Relaxed surfaces of Zr2VAl3 (Cmcm)

Miller indices refer to the conventional cell with roughly a = 5.3 Å, b = 9.2 Å, c = 8.7 Å. A slab's termination, or an adsorbate's site, needn't be the most stable one. Unless it was free, the lattice is the bulk crystal's, which may come from another functional.

A (110) slab (36 Al, 12 V and 24 Zr atoms), relaxed in r2SCAN:
72
Lattice="8.6951 0 0 0 10.6804 0 0 0 27.4311" pbc="T T F"
Al 6.521 2.626 7.414
Al 6.521 7.966 7.414
Zr 4.979 5.299 7.722
Zr 8.064 5.299 7.722
Zr 4.979 10.64 7.722
Zr 8.064 10.64 7.722
Al 2.174 4.05 8.276
Al 2.174 9.39 8.276
V 2.174 1.259 8.386
V 2.174 6.599 8.386
Al 4.362 2.667 9.11
Al 8.681 2.667 9.11
Al 4.362 8.008 9.11
Al 8.681 8.008 9.11
V 6.521 4.053 9.817
V 6.521 9.393 9.817
Al 6.521 1.331 9.901
Al 6.521 6.671 9.901
Zr 0.554 5.32 10.586
Zr 3.793 5.32 10.586
Zr 0.554 10.661 10.586
Zr 3.793 10.661 10.586
Al 2.174 2.692 10.69
Al 2.174 8.033 10.69
Al 6.521 0.003 12.116
Al 6.521 5.343 12.116
Zr 4.923 2.693 12.207
Zr 8.119 2.693 12.207
Zr 4.923 8.033 12.207
Zr 8.119 8.033 12.207
Al 2.174 1.376 12.909
Al 2.174 6.716 12.909
V 2.174 3.997 12.95
V 2.174 9.337 12.95
Al 0 0 13.716
Al 4.348 0 13.716
Al 0 5.34 13.716
Al 4.348 5.34 13.716
V 6.521 1.344 14.481
Al 6.521 3.964 14.522
V 6.521 6.684 14.481
Al 6.521 9.304 14.522
Zr 0.576 2.647 15.224
Zr 3.772 2.647 15.224
Zr 0.576 7.987 15.224
Zr 3.772 7.987 15.224
Al 2.174 5.337 15.316
Al 2.174 10.677 15.316
Al 6.521 2.648 16.741
Al 6.521 7.988 16.741
Zr 4.902 0.02 16.845
Zr 8.141 0.02 16.845
Zr 4.902 5.36 16.845
Zr 8.141 5.36 16.845
Al 2.174 4.009 17.53
Al 2.174 9.349 17.53
V 2.174 1.287 17.614
V 2.174 6.627 17.614
Al 0.014 2.673 18.321
Al 4.333 2.673 18.321
Al 0.014 8.013 18.321
Al 4.333 8.013 18.321
V 6.521 4.081 19.045
V 6.521 9.421 19.045
Al 6.521 1.291 19.155
Al 6.521 6.631 19.155
Zr 0.632 0.041 19.709
Zr 3.716 0.041 19.709
Zr 0.632 5.381 19.709
Zr 3.716 5.381 19.709
Al 2.174 2.714 20.017
Al 2.174 8.054 20.017

A (001) slab (24 Al, 8 V and 16 Zr atoms), relaxed in r2SCAN with the first 24 atoms held:
48
Lattice="5.337 0 0 0 9.2513 0 0 0 30.7833" pbc="T T F"
Al 1.385 0.786 11.848
Al 3.952 0.786 11.848
V 2.668 3.076 11.848
Al 1.283 5.412 11.848
Al 4.054 5.412 11.848
V 0 7.702 11.848
Zr 0 3.048 13.455
Zr 2.668 7.674 13.455
Al 0 0 14.021
Al 2.668 4.626 14.021
Zr 2.668 1.577 14.588
Zr 0 6.203 14.588
V 0 1.549 16.195
Al 1.283 3.839 16.195
Al 4.054 3.839 16.195
V 2.668 6.175 16.195
Al 1.385 8.465 16.195
Al 3.952 8.465 16.195
Zr 2.668 1.577 17.802
Zr 0 6.203 17.802
Al 0 0 18.369
Al 2.668 4.626 18.369
Zr 0 3.048 18.936
Zr 2.668 7.674 18.936
Al 1.323 3.901 7.541
Al 4.014 3.901 7.541
Al 1.346 8.527 7.541
Al 3.991 8.527 7.541
V 0 1.604 7.645
V 2.668 6.23 7.645
Zr 2.668 1.581 9.003
Zr 0 6.206 9.003
Al 2.668 4.623 9.706
Al 0 9.249 9.706
Zr 0 3.032 10.202
Zr 2.668 7.658 10.202
Al 1.372 0.792 20.551
Al 3.965 0.792 20.551
V 2.668 3.073 20.586
Al 1.296 5.417 20.551
Al 4.041 5.417 20.551
V 0 7.699 20.586
Zr 0 3.073 22.047
Zr 2.668 7.698 22.047
Al 0 0.037 22.854
Al 2.668 4.662 22.854
Zr 2.668 1.595 23.078
Zr 0 6.221 23.078

A (101) slab (36 Al, 12 V and 24 Zr atoms, net moment 2.2 μB), relaxed in r2SCAN:
72
Lattice="9.2513 0 0 0 10.2024 0 0 0 28.6455" pbc="T T F"
V 3.029 6.933 7.696
Zr 6.215 0.506 8.522
Zr 7.674 5.567 8.501
Al 0.691 7.624 8.536
Al 3.81 2.44 8.585
Al 8.512 2.588 8.586
Al 5.413 7.69 8.566
Al 9.249 0.077 8.724
Al 4.649 5.1 8.667
Zr 1.567 4.66 9.015
Zr 3.072 9.706 9.02
V 6.193 3.221 9.762
V 7.674 8.35 9.774
Zr 1.597 1.894 10.586
Zr 3.031 6.997 10.59
Al 4.629 1.403 10.933
Al 8.48 3.887 10.851
Al 3.84 3.96 10.929
Al 9.244 6.51 10.916
Al 5.394 8.992 10.858
Al 0.784 9.083 10.938
Zr 7.671 0.934 11.198
Zr 6.202 6.016 11.18
V 1.55 4.644 12.034
V 3.072 9.745 12.047
Zr 6.205 3.274 12.907
Zr 7.672 8.381 12.902
Al 0.791 0.218 13.145
Al 3.836 5.307 13.14
Al 5.41 0.264 13.233
Al 0.007 2.794 13.187
Al 8.466 5.366 13.223
Al 4.623 7.891 13.189
Zr 3.054 2.306 13.492
Zr 1.568 7.411 13.487
V 7.702 0.944 14.328
V 6.175 6.036 14.317
Zr 1.571 4.673 15.154
Zr 3.058 9.771 15.158
Al 5.411 1.613 15.423
Al 8.467 6.715 15.412
Al 0.79 1.672 15.506
Al 4.619 4.185 15.459
Al 3.835 6.762 15.501
Al 0.002 9.291 15.457
Zr 7.672 3.705 15.739
Zr 6.205 8.801 15.744
V 3.076 2.335 16.611
V 1.553 7.437 16.599
Zr 6.206 6.046 17.448
Zr 7.675 0.963 17.466
Al 4.633 0.47 17.729
Al 0.786 3.02 17.717
Al 9.248 5.577 17.712
Al 3.842 8.099 17.708
Al 5.397 3.092 17.795
Al 8.483 8.19 17.787
Zr 3.028 5.086 18.059
Zr 1.595 10.185 18.055
V 7.684 3.759 18.883
V 6.203 8.832 18.872
Zr 3.058 2.319 19.631
Zr 1.554 7.476 19.625
Al 4.628 6.902 19.922
Al 9.228 1.88 19.979
Zr 6.203 1.413 20.144
Al 5.365 4.391 20.06
Al 0.815 4.539 20.061
Zr 7.662 6.473 20.124
Al 8.464 9.492 20.08
Al 3.935 9.558 20.11
V 1.597 0.047 20.95

A (112) slab (48 Al, 16 V and 32 Zr atoms), relaxed in r2SCAN:
96
Lattice="10.6804 0 0 5.3466 12.6921 0 0 0 27.414" pbc="T T F"
Zr 8.084 11.954 7.794
Zr 13.424 11.954 7.794
Al 4.025 2.007 7.906
Al 9.365 2.007 7.906
V 1.358 1.98 8.016
V 6.699 1.98 8.016
Zr 5.32 4.798 8.467
Zr 10.661 4.798 8.467
Al 8.073 8.92 8.506
Al 13.413 8.92 8.506
Al 7.995 6.396 8.912
Al 13.335 6.396 8.912
Al 5.35 12.671 8.953
Al 10.69 12.671 8.953
Al 2.703 3.704 9.435
Al 8.043 3.704 9.435
Zr 5.3 7.836 9.602
Zr 10.64 7.836 9.602
Al 6.724 10.562 10.017
V 9.33 10.632 10.006
Al 12.064 10.562 10.017
V 14.67 10.632 10.006
Zr 2.644 0.682 10.392
Zr 7.984 0.682 10.392
Zr 5.377 2.695 10.646
Zr 10.717 2.695 10.646
V 4.041 5.424 11.028
V 9.381 5.424 11.028
Al 6.663 5.47 11.071
Al 12.003 5.47 11.071
Zr 8.036 8.22 11.505
Zr 13.376 8.22 11.505
Al 5.337 12.353 11.637
Al 10.677 12.353 11.637
Al 2.675 3.389 12.125
Al 8.015 3.389 12.125
Al 5.338 9.712 12.131
Al 10.678 9.712 12.131
Al 5.346 7.055 12.612
Al 10.686 7.055 12.612
Zr 7.993 11.204 12.764
Zr 13.333 11.204 12.764
Al 4.049 1.302 13.149
Al 9.39 1.302 13.149
V 1.333 1.32 13.179
V 6.674 1.32 13.179
Zr 5.319 4.091 13.575
Zr 10.659 4.091 13.575
Zr 2.701 6.012 13.839
Zr 8.041 6.012 13.839
V 6.687 8.783 14.235
V 12.027 8.783 14.235
Al 3.971 8.801 14.265
Al 9.311 8.801 14.265
Zr 5.374 11.591 14.65
Zr 10.714 11.591 14.65
Al 2.674 3.048 14.802
Al 8.015 3.048 14.802
Al 2.682 0.391 15.283
Al 8.022 0.391 15.283
Al 5.345 6.713 15.289
Al 10.685 6.713 15.289
Al 8.029 10.442 15.777
Al 13.37 10.442 15.777
Zr 5.324 1.883 15.909
Zr 10.664 1.883 15.909
Al 6.697 4.633 16.343
Al 12.037 4.633 16.343
V 3.979 4.679 16.386
V 9.319 4.679 16.386
Zr 7.983 7.407 16.768
Zr 13.324 7.407 16.768
Zr 5.376 9.421 17.022
Zr 10.717 9.421 17.022
Al 6.643 12.233 17.397
V 9.377 12.163 17.408
Al 11.983 12.233 17.397
V 14.717 12.163 17.408
Zr 2.72 2.266 17.812
Zr 8.06 2.266 17.812
Al 5.317 6.399 17.979
Al 10.657 6.399 17.979
Al 5.365 3.707 18.502
Al 10.705 3.707 18.502
Al 8.017 10.124 18.461
Al 13.357 10.124 18.461
Al 5.287 1.183 18.908
Al 10.627 1.183 18.908
Zr 2.7 5.305 18.947
Zr 8.04 5.305 18.947
V 6.661 8.123 19.398
V 12.002 8.123 19.398
Al 3.995 8.095 19.508
Al 9.336 8.095 19.508
Zr 5.283 10.841 19.62
Zr 10.623 10.841 19.62

A (111) slab (36 Al, 12 V and 24 Zr atoms), relaxed in r2SCAN with the first 24 atoms held:
72
Lattice="10.2024 0 0 2.7918 10.309 0 0 0 26.6203" pbc="T T F"
V 8.35 1.892 11.582
Al 9.021 4.43 11.611
V 9.746 7.047 11.582
Al 10.417 9.584 11.611
Al 0 0 11.919
Al 1.396 5.155 11.919
Al 2.577 0.725 12.227
Al 3.973 5.879 12.227
V 3.249 3.262 12.255
V 4.644 8.417 12.255
Zr 5.584 1.285 12.881
Zr 6.98 6.439 12.881
Zr 10.685 2.605 13.53
Zr 12.081 7.759 13.53
Al 7.678 3.465 13.574
Al 9.074 8.619 13.574
Al 5.101 4.151 13.96
Al 6.497 9.306 13.96
Al 2.524 4.838 14.345
Al 3.92 9.992 14.345
Zr 8.323 0.543 14.389
Zr 9.719 5.697 14.389
Zr 3.222 1.863 15.038
Zr 4.618 7.017 15.038
Al 10.481 1.319 7.557
V 11.097 3.869 7.604
Al 11.876 6.473 7.557
V 12.493 9.023 7.604
Al 2.774 1.977 7.922
Al 4.17 7.132 7.922
Al 5.338 2.717 8.147
Al 6.734 7.872 8.147
V 4.704 0.057 8.276
V 6.1 5.212 8.276
Zr 8.351 3.152 8.793
Zr 9.747 8.307 8.793
Zr 3.27 4.621 9.386
Zr 4.666 9.776 9.386
Al 9.093 0.319 9.521
Al 10.489 5.473 9.521
Al 6.501 1.014 9.927
Al 7.897 6.168 9.927
Al 3.932 1.711 10.281
Zr 0.879 2.578 10.319
Al 5.328 6.866 10.281
Zr 2.275 7.732 10.319
Zr 6.018 3.89 10.91
Zr 7.414 9.044 10.91
Al 6.188 2.411 15.713
V 6.946 5.02 15.699
Al 7.584 7.566 15.713
V 8.342 10.175 15.699
Al 8.813 3.135 15.995
Al 10.209 8.29 15.995
Al 1.182 3.818 16.308
Al 2.578 8.973 16.308
V 0.434 1.208 16.363
V 1.83 6.362 16.363
Zr 4.202 4.454 16.963
Zr 5.598 9.609 16.963
Zr 7.933 0.593 17.524
Zr 9.329 5.748 17.524
Al 4.926 1.425 17.827
Al 6.322 6.58 17.827
Al 2.351 2.134 18.038
Al 3.747 7.289 18.038
Zr 6.976 3.664 18.283
Zr 8.372 8.819 18.283
Al 9.878 2.846 18.522
Al 11.274 8 18.522
Zr 1.81 5.05 18.861
Zr 3.206 10.205 18.861

A (100) slab (24 Al, 8 V and 16 Zr atoms, net moment 4.2 μB), relaxed in r2SCAN:
48
Lattice="8.6951 0 0 0 9.2513 0 0 0 25.5722" pbc="T T F"
Al 6.521 4.022 7.528
Al 2.174 5.228 7.565
Al 4.35 0 8.825
Al 8.692 0 8.825
V 6.521 1.605 8.796
V 2.174 7.66 8.825
Zr 0.522 3.101 8.891
Zr 3.826 3.101 8.891
Zr 4.819 6.133 8.852
Zr 8.224 6.133 8.852
Al 2.174 0.827 10.084
Al 6.521 3.845 10.11
Al 2.174 5.408 10.118
Al 6.521 8.42 10.065
Zr 4.92 1.579 11.424
Zr 8.123 1.579 11.424
V 6.521 6.173 11.438
Zr 0.569 7.68 11.423
Zr 3.779 7.68 11.423
V 2.174 3.078 11.475
Al 0 4.632 11.508
Al 4.347 4.632 11.508
Al 2.174 0.774 12.698
Al 6.521 8.467 12.683
Al 6.521 3.851 12.875
Al 2.174 5.41 12.889
V 6.521 1.548 14.097
Zr 0.572 3.047 14.148
Zr 3.776 3.047 14.148
Zr 4.916 6.197 14.149
Zr 8.126 6.197 14.149
V 2.174 7.704 14.134
Al 0 9.245 14.065
Al 4.348 9.245 14.065
Al 2.174 0.781 15.462
Al 6.521 3.798 15.488
Al 2.174 5.457 15.507
Al 6.521 8.469 15.454
Zr 4.869 1.525 16.681
Zr 8.173 1.525 16.681
Al 0.003 4.626 16.748
Al 4.345 4.626 16.748
V 6.521 6.217 16.747
Zr 0.471 7.744 16.72
Zr 3.876 7.744 16.72
V 2.174 3.02 16.777
Al 2.174 0.603 18.045
Al 6.521 8.649 18.008

A (201) slab (48 Al, 16 V and 32 Zr atoms), relaxed in r2SCAN:
96
Lattice="9.2513 0 0 0 18.1908 0 0 0 25.2042" pbc="T T F"
Al 5.237 7.477 7.596
Al 0.591 16.643 7.582
V 6.188 2.861 7.658
Al 4.598 0.838 8.193
Zr 1.588 1.272 8.159
Zr 6.218 10.35 8.163
Al 9.223 9.973 8.255
Zr 7.697 0.324 8.45
Zr 3.12 9.347 8.472
Al 8.548 3.224 8.702
Al 3.798 12.274 8.724
Al 8.522 12.427 8.741
Al 3.834 3.32 8.762
V 7.663 7.863 8.784
V 3.007 16.95 8.802
Zr 3.078 6.261 9.328
Zr 7.73 15.335 9.325
Al 4.606 14.808 9.405
Al 0.005 5.741 9.473
Zr 6.204 5.24 9.587
Zr 1.571 14.355 9.601
Al 0.823 8.203 10.011
Al 5.414 8.169 10.048
V 6.197 12.727 10.024
Al 5.441 17.271 10
V 1.57 3.639 10.094
Al 0.78 17.289 10.056
Zr 6.214 2.141 10.499
Zr 1.587 11.221 10.467
Al 9.249 1.585 10.749
Al 4.633 10.678 10.734
Zr 3.051 1.035 10.853
Zr 7.677 10.134 10.853
Al 8.498 13.106 11.248
Al 3.87 4.027 11.269
V 3.079 8.575 11.328
Al 3.831 13.154 11.333
V 7.699 17.661 11.32
Al 8.467 4.074 11.378
Zr 7.685 7.046 11.784
Zr 3.048 16.132 11.772
Al 4.641 6.505 11.986
Al 0.015 15.595 11.982
Zr 1.588 5.964 12.113
Zr 6.208 15.04 12.075
Al 0.784 8.951 12.519
Al 5.401 18.044 12.508
V 6.185 4.435 12.609
V 1.56 13.514 12.596
Al 5.409 8.998 12.685
Al 0.776 18.096 12.696
Zr 1.582 2.909 13.129
Zr 6.214 11.985 13.092
Al 4.64 2.354 13.223
Al 0.015 11.444 13.218
Zr 7.674 1.817 13.432
Zr 3.059 10.903 13.42
Al 3.841 13.875 13.826
V 3.073 0.288 13.884
Al 8.457 4.795 13.871
V 7.704 9.375 13.876
Al 8.496 13.922 13.935
Al 3.872 4.843 13.956
Zr 3.051 7.815 14.351
Zr 7.677 16.915 14.351
Al 0.008 7.271 14.47
Al 4.623 16.364 14.455
Zr 6.213 6.728 14.737
Zr 1.588 15.808 14.706
Al 5.405 0.66 15.148
V 6.196 14.31 15.11
Al 0.815 0.679 15.204
V 1.572 5.222 15.18
Al 5.449 9.746 15.193
Al 0.789 9.78 15.156
Zr 6.196 3.594 15.603
Zr 1.579 12.709 15.617
Al 4.63 12.208 15.731
Al 9.232 3.141 15.799
Zr 3.104 2.614 15.879
Zr 7.704 11.688 15.876
V 7.632 0.999 16.402
V 3.037 10.086 16.42
Al 8.459 14.629 16.442
Al 3.896 5.522 16.464
Al 8.423 5.675 16.48
Al 3.922 14.725 16.502
Zr 7.745 8.602 16.732
Zr 3.071 17.625 16.754
Al 4.598 7.976 16.95
Zr 1.592 7.6 17.042
Zr 6.214 16.676 17.045
Al 9.224 17.111 17.011
V 1.563 15.088 17.546
Al 5.217 1.305 17.622
Al 0.611 10.472 17.609

A (023) slab (60 Al, 20 V and 40 Zr atoms), relaxed in r2SCAN with the first 46 atoms held:
120
Lattice="5.337 0 0 0 32.7522 0 0 0 26.6183" pbc="T T F"
Al 1.283 4.408 11.196
Al 4.054 4.408 11.196
Al 1.385 20.784 11.196
Al 3.952 20.784 11.196
Zr 0 7.264 11.303
Zr 2.668 23.64 11.303
Al 0 0 11.393
Al 2.668 16.376 11.393
Zr 2.668 9.112 11.483
Zr 0 25.488 11.483
Al 1.385 11.968 11.589
Al 3.952 11.968 11.589
Al 1.283 28.344 11.589
Al 4.054 28.344 11.589
Zr 0 14.739 11.75
Zr 2.668 31.115 11.75
V 0 2.467 12.412
V 2.668 18.843 12.412
Al 2.668 6.228 12.621
Al 0 22.604 12.621
V 0 9.989 12.83
V 2.668 26.365 12.83
Zr 2.668 14.094 13.492
Zr 0 30.47 13.492
Al 1.385 0.488 13.652
Al 3.952 0.488 13.652
Al 1.283 16.864 13.652
Al 4.054 16.864 13.652
Zr 2.668 3.344 13.759
Al 0 12.456 13.849
Zr 0 19.72 13.759
Al 2.668 28.832 13.849
Zr 0 5.192 13.939
Zr 2.668 21.569 13.939
Al 1.283 8.049 14.045
Al 4.054 8.049 14.045
Al 1.385 24.425 14.045
Al 3.952 24.425 14.045
Zr 2.668 10.819 14.206
Zr 0 27.195 14.206
V 0 14.924 14.868
V 2.668 31.3 14.868
Al 0 2.308 15.077
Al 2.668 18.685 15.077
V 2.668 6.069 15.286
V 0 22.446 15.286
V 0 10.629 7.61
V 2.668 27.005 7.61
Al 2.668 13.68 7.816
Al 0 30.056 7.816
V 2.668 1.516 8.051
V 0 17.892 8.051
Zr 0 5.576 8.739
Al 1.347 8.355 8.712
Al 3.99 8.355 8.712
Zr 2.668 21.952 8.739
Al 1.321 24.731 8.712
Al 4.016 24.731 8.712
Al 2.668 3.993 8.853
Zr 2.668 11.103 8.94
Al 0 20.369 8.853
Zr 0 27.479 8.94
Zr 0 13.069 9.078
Al 1.307 15.826 9.114
Al 4.03 15.826 9.114
Zr 2.668 29.445 9.078
Al 1.361 32.202 9.114
Al 3.976 32.202 9.114
Zr 0 2.294 9.364
Zr 2.668 18.67 9.364
V 2.668 6.413 9.957
V 0 22.789 9.957
Al 0 10.149 10.186
Al 2.668 26.525 10.186
V 2.668 13.902 10.409
V 0 30.278 10.409
Zr 2.668 1.631 10.975
Zr 0 18.007 10.975
Zr 0 10.178 15.975
Zr 2.668 26.554 15.975
Al 1.382 12.94 16.096
Al 3.955 12.94 16.096
Al 1.287 29.316 16.096
Al 4.05 29.316 16.096
Al 2.668 8.534 16.33
Zr 2.668 15.763 16.266
Al 0 24.91 16.33
Zr 0 32.139 16.266
Zr 2.668 1.304 16.429
Zr 0 17.68 16.429
Al 1.372 4.156 16.495
Al 3.965 4.156 16.495
Al 1.297 20.532 16.495
Al 4.04 20.532 16.495
Zr 0 6.906 16.705
Zr 2.668 23.282 16.705
V 2.668 11.079 17.425
V 0 27.455 17.425
Al 0 14.749 17.588
Al 2.668 31.125 17.588
V 0 2.19 17.739
V 2.668 18.566 17.739
Zr 2.668 6.212 18.277
Zr 0 22.588 18.277
Zr 0 11.823 18.544
Zr 2.668 28.199 18.544
Al 1.298 9.019 18.56
Al 4.039 9.019 18.56
Al 1.371 25.396 18.56
Al 3.966 25.396 18.56
Zr 2.668 13.709 18.669
Zr 0 30.085 18.669
Al 0 4.694 18.798
Al 2.668 21.07 18.798
Al 1.317 0.25 18.913
Al 4.02 0.25 18.913
Al 1.351 16.626 18.913
Al 3.986 16.626 18.913
Zr 2.668 3.002 18.952
Zr 0 19.378 18.952
